Relaxed structures from a DFT study of an adlayer of NiCp on Si-terminated NiSi2(111)

They can include metastable forms and reference structures, such as a clean host or a free molecule. Learned potentials proposed many of the starting structures, and made any amorphous part.

A slab (C30H30Ni42Si72), relaxed in rev-vdW-DF2 with the first 54 atoms held:
174
Lattice="11.5344 0 0 -5.7672 9.9891 0 0 0 30" pbc="T T F"
Si 0 2.22 6
Si 3.845 2.22 6
Si 7.69 2.22 6
Si -1.922 5.55 6
Si 1.922 5.55 6
Si 5.767 5.55 6
Si -3.845 8.879 6
Si 0 8.879 6
Si 3.845 8.879 6
Ni 1.922 1.11 6.785
Ni 5.767 1.11 6.785
Ni 9.612 1.11 6.785
Ni 0 4.44 6.785
Ni 3.845 4.44 6.785
Ni 7.69 4.44 6.785
Ni -1.922 7.769 6.785
Ni 1.922 7.769 6.785
Ni 5.767 7.769 6.785
Si 0 0 7.57
Si 3.845 0 7.57
Si 7.69 0 7.57
Si -1.922 3.33 7.57
Si 1.922 3.33 7.57
Si 5.767 3.33 7.57
Si -3.845 6.659 7.57
Si 0 6.659 7.57
Si 3.845 6.659 7.57
Si 1.922 1.11 9.139
Si 5.767 1.11 9.139
Si 9.612 1.11 9.139
Si 0 4.44 9.139
Si 3.845 4.44 9.139
Si 7.69 4.44 9.139
Si -1.922 7.769 9.139
Si 1.922 7.769 9.139
Si 5.767 7.769 9.139
Ni 0 0 9.924
Ni 3.845 0 9.924
Ni 7.69 0 9.924
Ni -1.922 3.33 9.924
Ni 1.922 3.33 9.924
Ni 5.767 3.33 9.924
Ni -3.845 6.659 9.924
Ni 0 6.659 9.924
Ni 3.845 6.659 9.924
Si 0 2.22 10.709
Si 3.845 2.22 10.709
Si 7.69 2.22 10.709
Si -1.922 5.55 10.709
Si 1.922 5.55 10.709
Si 5.767 5.55 10.709
Si -3.845 8.879 10.709
Si 0 8.879 10.709
Si 3.845 8.879 10.709
Si -1.904 3.317 12.287
Si 1.955 3.303 12.293
Si 5.797 3.316 12.294
Si -3.823 6.644 12.267
Si 0.035 6.646 12.287
Si 3.865 6.624 12.278
Si -5.752 9.965 12.266
Si -1.88 9.983 12.291
Si 1.934 9.978 12.285
Ni 0.019 2.174 13.038
Ni -1.907 5.556 13.026
Ni 3.86 8.846 13.016
Ni -3.821 8.868 13.011
Ni 3.882 2.211 13.071
Ni 7.718 2.199 13.062
Ni 1.958 5.515 13.069
Ni 5.796 5.543 13.055
Ni 0.034 8.859 13.077
Si 0.008 4.412 13.782
Si 1.959 1.105 13.863
Si 5.801 1.086 13.904
Si 9.631 1.08 13.884
Si 3.893 4.43 13.906
Si 7.721 4.436 13.859
Si 1.939 7.728 13.891
Si 5.801 7.748 13.873
Si -1.886 7.754 13.893
Si 3.875 8.822 15.307
Si -3.765 8.869 15.302
Si 0.019 2.149 15.443
Si -1.861 5.544 15.42
Si 3.92 2.206 15.511
Si 7.728 2.213 15.479
Si 2.003 5.518 15.496
Si 5.839 5.557 15.492
Si 0.057 8.87 15.538
Ni 0.033 4.368 16.003
Ni 1.99 1.113 16.133
Ni 7.772 4.454 16.122
Ni 5.854 7.766 16.148
Ni 5.815 1.117 16.199
Ni 9.627 1.099 16.179
Ni 3.962 4.439 16.199
Ni 1.963 7.682 16.173
Ni -1.851 7.763 16.189
Si 1.97 3.344 16.841
Si 0.051 0.055 17.019
Si -0.016 6.489 17.038
Si -3.746 6.603 17.043
Si 1.916 9.945 17.002
Si 5.91 3.341 17.058
Si 9.575 3.326 17.115
Si 3.984 0.076 17.207
Si 3.938 6.565 17.213
Ni 3.955 8.865 17.526
Ni -3.789 8.981 17.539
Ni -0.363 4.476 18.375
Ni 7.678 3.651 18.491
C 1.91 3.48 18.789
C 1.91 9.738 18.919
C 7.683 6.632 18.983
H 0.747 1.542 19.062
H 2.932 3.174 19.082
H -0.129 8.763 19.141
H 2.095 5.726 19.167
H 6.895 5.895 19.242
Ni 3.18 0.172 19.296
H 7.467 0.772 19.26
C 0.818 2.607 19.282
C 1.5 4.823 19.297
C -4.215 8.062 19.336
Ni 4.095 7.301 19.354
C 0.918 8.781 19.447
H 6.263 8.333 19.45
C 3.24 9.29 19.547
H -2.001 5.492 19.587
C -2.574 6.413 19.684
H 9.744 0.07 19.804
H 6.316 1.921 19.804
H 9.02 2.091 19.926
H 5.061 5.169 19.945
H 4.31 2.24 20.029
C -0.013 3.307 20.142
C 6.89 2.727 20.247
C 0.431 4.68 20.205
C 8.325 2.854 20.274
C -3.229 8.536 20.269
C -2.227 7.505 20.424
C 1.487 7.999 20.409
C 2.883 8.315 20.555
C 3.9 1.466 20.686
H -0.802 2.855 20.729
C 4.651 5.871 20.68
H 0.036 5.448 20.868
H 0.977 7.269 21.034
H 5.733 0.208 21.101
H -1.345 7.614 21.052
H -3.464 9.254 21.074
C 6.368 3.527 21.31
C 8.62 3.778 21.348
H 2.775 4.757 21.284
H 6.493 7.068 21.273
C 4.748 0.541 21.41
H 1.97 2.429 21.383
C 5.514 6.683 21.531
H 3.418 8.17 21.498
C 2.76 1.707 21.551
H 5.323 3.59 21.598
H -1.934 4.138 21.649
C 3.562 5.453 21.551
C 7.434 4.162 21.967
C 4.112 0.186 22.596
C 2.887 0.906 22.683
H 7.341 4.857 22.797
C 3.717 6.041 22.792
C 4.922 6.813 22.777
H -1.28 9.467 23.334
H 2.174 0.851 23.505
H 3.04 5.935 23.639
H 5.317 7.393 23.611

A slab (C30H30Ni42Si72), relaxed in rev-vdW-DF2 with the first 54 atoms held:
174
Lattice="11.5344 0 0 -5.7672 9.9891 0 0 0 30" pbc="T T F"
Si 0 2.22 6
Si 3.845 2.22 6
Si 7.69 2.22 6
Si -1.922 5.55 6
Si 1.922 5.55 6
Si 5.767 5.55 6
Si -3.845 8.879 6
Si 0 8.879 6
Si 3.845 8.879 6
Ni 1.922 1.11 6.785
Ni 5.767 1.11 6.785
Ni 9.612 1.11 6.785
Ni 0 4.44 6.785
Ni 3.845 4.44 6.785
Ni 7.69 4.44 6.785
Ni -1.922 7.769 6.785
Ni 1.922 7.769 6.785
Ni 5.767 7.769 6.785
Si 0 0 7.57
Si 3.845 0 7.57
Si 7.69 0 7.57
Si -1.922 3.33 7.57
Si 1.922 3.33 7.57
Si 5.767 3.33 7.57
Si -3.845 6.659 7.57
Si 0 6.659 7.57
Si 3.845 6.659 7.57
Si 1.922 1.11 9.139
Si 5.767 1.11 9.139
Si 9.612 1.11 9.139
Si 0 4.44 9.139
Si 3.845 4.44 9.139
Si 7.69 4.44 9.139
Si -1.922 7.769 9.139
Si 1.922 7.769 9.139
Si 5.767 7.769 9.139
Ni 0 0 9.924
Ni 3.845 0 9.924
Ni 7.69 0 9.924
Ni -1.922 3.33 9.924
Ni 1.922 3.33 9.924
Ni 5.767 3.33 9.924
Ni -3.845 6.659 9.924
Ni 0 6.659 9.924
Ni 3.845 6.659 9.924
Si 0 2.22 10.709
Si 3.845 2.22 10.709
Si 7.69 2.22 10.709
Si -1.922 5.55 10.709
Si 1.922 5.55 10.709
Si 5.767 5.55 10.709
Si -3.845 8.879 10.709
Si 0 8.879 10.709
Si 3.845 8.879 10.709
Si 3.882 0.001 12.291
Si -1.909 3.324 12.287
Si 1.95 3.312 12.292
Si 5.791 3.323 12.294
Si 3.86 6.631 12.279
Si -3.829 6.65 12.268
Si 0.029 6.652 12.287
Si -5.757 9.974 12.266
Si 1.929 9.984 12.286
Ni 0.015 2.184 13.037
Ni -1.914 5.563 13.027
Ni -3.827 8.877 13.011
Ni 3.856 8.855 13.015
Ni 3.876 2.219 13.072
Ni 7.712 2.207 13.063
Ni 1.953 5.523 13.07
Ni 5.79 5.549 13.057
Ni 0.028 8.866 13.076
Si 0.001 4.422 13.783
Si 1.953 1.115 13.866
Si 5.793 1.095 13.901
Si 9.626 1.091 13.882
Si 3.886 4.439 13.912
Si 7.714 4.444 13.864
Si 1.934 7.737 13.889
Si -1.894 7.762 13.893
Si 5.795 7.756 13.873
Si 3.866 8.837 15.304
Si -3.777 8.886 15.3
Si 0.009 2.17 15.443
Si -1.876 5.559 15.423
Si 3.906 2.223 15.511
Si 7.716 2.227 15.48
Si 1.991 5.534 15.499
Si 5.826 5.57 15.496
Si 0.042 8.884 15.535
Ni 0.018 4.39 16.003
Ni 1.976 1.133 16.139
Ni 7.758 4.466 16.13
Ni 5.841 7.78 16.147
Ni 5.799 1.133 16.194
Ni 9.619 1.12 16.177
Ni 3.947 4.455 16.208
Ni 1.952 7.701 16.172
Ni -1.866 7.779 16.19
Si 1.954 3.363 16.847
Si 0.04 0.073 17.016
Si -0.028 6.512 17.034
Si 1.906 9.964 16.984
Si 9.559 3.344 17.13
Si 5.893 3.353 17.062
Si -3.759 6.615 17.052
Si 3.968 0.091 17.205
Si 3.928 6.585 17.223
Ni 3.943 8.887 17.521
Ni -3.807 8.992 17.534
Ni -0.378 4.506 18.378
Ni 7.649 3.666 18.505
C 1.861 3.507 18.793
C 1.908 9.797 18.902
C 7.67 6.648 18.993
H 0.615 1.616 19.055
H 2.866 3.163 19.105
H -0.142 8.85 19.146
H 7.481 0.845 19.208
H 2.111 5.752 19.16
Ni 3.133 0.211 19.28
C 0.728 2.678 19.276
C 1.495 4.863 19.3
H 6.889 5.906 19.262
C -4.239 8.078 19.332
Ni 4.07 7.348 19.364
H 6.237 8.341 19.444
C 0.906 8.863 19.452
C 3.235 9.347 19.535
H -2.005 5.529 19.603
C -2.583 6.447 19.693
H 9.745 0.124 19.78
H 6.289 1.924 19.829
H 8.985 2.137 19.988
H 4.281 2.261 20.018
H 5.057 5.254 20.007
C -0.067 3.403 20.155
C 0.425 4.759 20.21
C 6.843 2.749 20.262
C 8.276 2.899 20.31
C -3.255 8.571 20.258
C -2.244 7.55 20.42
C 1.471 8.086 20.419
C 2.871 8.389 20.557
C 3.853 1.497 20.676
H -0.867 2.981 20.749
C 4.633 5.96 20.731
H 0.05 5.546 20.86
H -1.361 7.672 21.046
H 5.672 0.238 21.147
H 0.955 7.371 21.057
H -3.498 9.288 21.062
H 1.915 2.48 21.323
C 6.293 3.556 21.306
H 2.76 4.836 21.322
H 6.458 7.182 21.328
C 4.685 0.583 21.434
C 8.54 3.84 21.376
C 2.697 1.755 21.514
H 3.405 8.255 21.502
H 5.244 3.604 21.579
C 3.536 5.543 21.592
C 5.481 6.788 21.582
H -2.024 4.217 21.688
C 7.34 4.215 21.972
C 4.023 0.248 22.611
C 2.798 0.972 22.661
H 7.222 4.918 22.792
C 3.673 6.146 22.829
C 4.874 6.926 22.82
H -1.388 9.538 23.367
H 2.068 0.933 23.469
H 2.987 6.044 23.669
H 5.255 7.516 23.653

A slab (C30H30Ni42Si72), relaxed in rev-vdW-DF2 with the first 54 atoms held:
174
Lattice="11.5344 0 0 -5.7672 9.9891 0 0 0 30" pbc="T T F"
Si 0 2.22 6
Si 3.845 2.22 6
Si 7.69 2.22 6
Si -1.922 5.55 6
Si 1.922 5.55 6
Si 5.767 5.55 6
Si -3.845 8.879 6
Si 0 8.879 6
Si 3.845 8.879 6
Ni 1.922 1.11 6.785
Ni 5.767 1.11 6.785
Ni 9.612 1.11 6.785
Ni 0 4.44 6.785
Ni 3.845 4.44 6.785
Ni 7.69 4.44 6.785
Ni -1.922 7.769 6.785
Ni 1.922 7.769 6.785
Ni 5.767 7.769 6.785
Si 0 0 7.57
Si 3.845 0 7.57
Si 7.69 0 7.57
Si -1.922 3.33 7.57
Si 1.922 3.33 7.57
Si 5.767 3.33 7.57
Si -3.845 6.659 7.57
Si 0 6.659 7.57
Si 3.845 6.659 7.57
Si 1.922 1.11 9.139
Si 5.767 1.11 9.139
Si 9.612 1.11 9.139
Si 0 4.44 9.139
Si 3.845 4.44 9.139
Si 7.69 4.44 9.139
Si -1.922 7.769 9.139
Si 1.922 7.769 9.139
Si 5.767 7.769 9.139
Ni 0 0 9.924
Ni 3.845 0 9.924
Ni 7.69 0 9.924
Ni -1.922 3.33 9.924
Ni 1.922 3.33 9.924
Ni 5.767 3.33 9.924
Ni -3.845 6.659 9.924
Ni 0 6.659 9.924
Ni 3.845 6.659 9.924
Si 0 2.22 10.709
Si 3.845 2.22 10.709
Si 7.69 2.22 10.709
Si -1.922 5.55 10.709
Si 1.922 5.55 10.709
Si 5.767 5.55 10.709
Si -3.845 8.879 10.709
Si 0 8.879 10.709
Si 3.845 8.879 10.709
Si -1.909 3.321 12.287
Si 1.95 3.308 12.292
Si 5.791 3.32 12.294
Si -3.829 6.648 12.268
Si 0.03 6.65 12.287
Si 3.86 6.628 12.279
Si -5.757 9.971 12.266
Si -1.885 9.987 12.291
Si 1.928 9.982 12.285
Ni 0.014 2.18 13.038
Ni -1.914 5.56 13.026
Ni -3.828 8.874 13.011
Ni 3.855 8.852 13.015
Ni 3.875 2.216 13.072
Ni 7.712 2.203 13.063
Ni 1.952 5.52 13.07
Ni 5.789 5.546 13.057
Ni 0.027 8.863 13.077
Si 0.001 4.418 13.783
Si 1.952 1.111 13.867
Si 5.793 1.092 13.902
Si 9.625 1.087 13.883
Si 3.886 4.435 13.911
Si 7.714 4.44 13.863
Si 1.933 7.733 13.89
Si -1.894 7.759 13.894
Si 5.794 7.752 13.873
Si 3.865 8.831 15.304
Si -3.777 8.88 15.3
Si 0.007 2.163 15.444
Si -1.876 5.553 15.422
Si 3.906 2.216 15.512
Si 7.715 2.221 15.479
Si 1.991 5.528 15.498
Si 5.825 5.564 15.495
Si 0.043 8.878 15.536
Ni 0.018 4.383 16.003
Ni 1.976 1.126 16.139
Ni 7.758 4.46 16.128
Ni 5.84 7.774 16.147
Ni 5.799 1.126 16.195
Ni 9.617 1.112 16.178
Ni 3.947 4.448 16.206
Ni 1.951 7.694 16.173
Ni -1.865 7.773 16.19
Si 1.954 3.357 16.848
Si 0.038 0.066 17.017
Si -0.029 6.504 17.034
Si -3.759 6.609 17.049
Si 1.904 9.957 16.991
Si 5.894 3.347 17.061
Si 9.558 3.337 17.126
Si 3.968 0.085 17.206
Si 3.927 6.577 17.22
Ni 3.941 8.878 17.522
Ni -3.808 8.985 17.534
Ni -0.382 4.497 18.377
Ni 7.652 3.661 18.503
C 1.862 3.502 18.794
C 1.903 9.778 18.909
C 7.666 6.64 18.99
H 0.628 1.603 19.055
H 2.868 3.164 19.107
H -0.143 8.821 19.149
H 7.472 0.821 19.227
H 2.099 5.747 19.163
Ni 3.133 0.202 19.281
C 0.734 2.665 19.277
C 1.486 4.856 19.3
H 6.884 5.897 19.255
C -4.245 8.07 19.329
Ni 4.071 7.333 19.361
H 6.23 8.332 19.438
C 0.905 8.838 19.454
C 3.232 9.329 19.539
H -2.011 5.522 19.607
C -2.59 6.44 19.694
H 9.741 0.107 19.786
H 6.286 1.918 19.818
H 8.984 2.123 19.975
H 4.277 2.255 20.02
H 5.05 5.225 19.985
C -0.068 3.386 20.152
C 0.416 4.745 20.209
C 6.843 2.738 20.257
C 8.277 2.884 20.302
C -3.264 8.564 20.256
C -2.253 7.543 20.422
C 1.471 8.061 20.42
C 2.871 8.367 20.558
C 3.85 1.49 20.677
H -0.867 2.958 20.743
C 4.632 5.93 20.713
H 0.036 5.528 20.861
H 5.668 0.224 21.135
H 0.958 7.343 21.056
H -1.372 7.665 21.05
H -3.509 9.283 21.058
H 1.917 2.473 21.336
C 6.298 3.539 21.308
H 2.758 4.809 21.31
H 6.465 7.141 21.308
C 4.682 0.569 21.427
C 8.545 3.818 21.375
C 2.698 1.747 21.521
H 3.406 8.229 21.502
H 5.249 3.59 21.582
C 3.539 5.512 21.578
C 5.487 6.751 21.564
H -2.018 4.191 21.688
C 7.346 4.191 21.976
C 4.024 0.23 22.605
C 2.802 0.957 22.664
H 7.232 4.888 22.802
C 3.683 6.109 22.817
C 4.886 6.885 22.806
H -1.385 9.516 23.356
H 2.075 0.915 23.474
H 5.274 7.47 23.64
H 3.001 6.005 23.66
